Relaxed crystal structures

P2O5 (C2/c), relaxed in r2SCAN:
{"group": "C2/c", "cell": {"a": 6.14, "b": 7.606, "c": 6.191, "beta": 113.87}, "sites": [["P", "4b", 0, 0.5, 0], ["P", "4e", 0, 0.1752, 0.25], ["O", "8f", 0.2002, 0.0577, 0.4118], ["O", "8f", 0.0923, 0.2937, 0.1046], ["O", "4e", 0, 0.5693, 0.25]]}

P2O5 (P41212), relaxed in r2SCAN:
{"group": "P4_12_12", "cell": {"a": 8.012, "c": 4.348}, "sites": [["P", "4a", 0.0971, 0.0971, 0], ["P", "4a", 0.7165, 0.7165, 0], ["O", "4a", 0.4501, 0.4501, 0], ["O", "8b", 0.2578, 0.1607, 0.2375], ["O", "8b", 0.9687, 0.2427, 0.163]]}

P2O5 (Pnma), relaxed in r2SCAN:
{"group": "Pnma", "cell": {"a": 6.308, "b": 5.803, "c": 7.083}, "sites": [["P", "4c", 0.1271, 0.25, 0.247], ["P", "4c", 0.871, 0.25, 0.8875], ["O", "4c", 0.3777, 0.25, 0.1897], ["O", "4c", 0.0736, 0.25, 0.0083], ["O", "4c", 0.6774, 0.25, 0.0165], ["O", "8d", 0.8723, 0.453, 0.7512]]}

P2O5 (P4122), relaxed in r2SCAN:
{"group": "P4_122", "cell": {"a": 5.907, "c": 9.502}, "sites": [["P", "4a", 0, 0.7599, 0], ["P", "4b", 0.5, 0.865, 0], ["O", "4c", 0.0408, 0.0408, 0.375], ["O", "8d", 0.2789, 0.2896, 0.2264], ["O", "8d", 0.4587, -0.0062, 0.3699]]}

P2O5 (P321), relaxed in r2SCAN:
{"group": "P321", "cell": {"a": 4.543, "c": 7.836}, "sites": [["P", "2d", "1/3", "2/3", 0.1058], ["P", "2c", 0, 0, 0.3006], ["O", "3e", 0.3841, 0, 0], ["O", "6g", 0.0624, 0.7138, 0.251], ["O", "1b", 0, 0, 0.5]]}

P2O5 (C2/c), relaxed in PBE0:
{"group": "C2/c", "cell": {"a": 6.151, "b": 7.598, "c": 6.193, "beta": 114.02}, "sites": [["P", "4b", 0, 0.5, 0], ["P", "4e", 0, 0.175, 0.25], ["O", "8f", 0.2011, 0.0574, 0.4095], ["O", "8f", 0.0893, 0.2937, 0.103], ["O", "4e", 0, 0.5676, 0.25]]}

P2O5 (C2/c), relaxed in PBEsol:
{"group": "C2/c", "cell": {"a": 6.139, "b": 7.656, "c": 6.21, "beta": 113.87}, "sites": [["P", "4b", 0, 0.5, 0], ["P", "4e", 0, 0.1774, 0.25], ["O", "8f", 0.2003, 0.0597, 0.4143], ["O", "8f", 0.0966, 0.2953, 0.1066], ["O", "4e", 0, 0.5705, 0.25]]}

YP (Fm-3m), relaxed in r2SCAN:
{"group": "Fm-3m", "cell": {"a": 5.683}, "sites": [["Y", "4a", 0, 0, 0], ["P", "4b", 0.5, 0.5, 0.5]]}
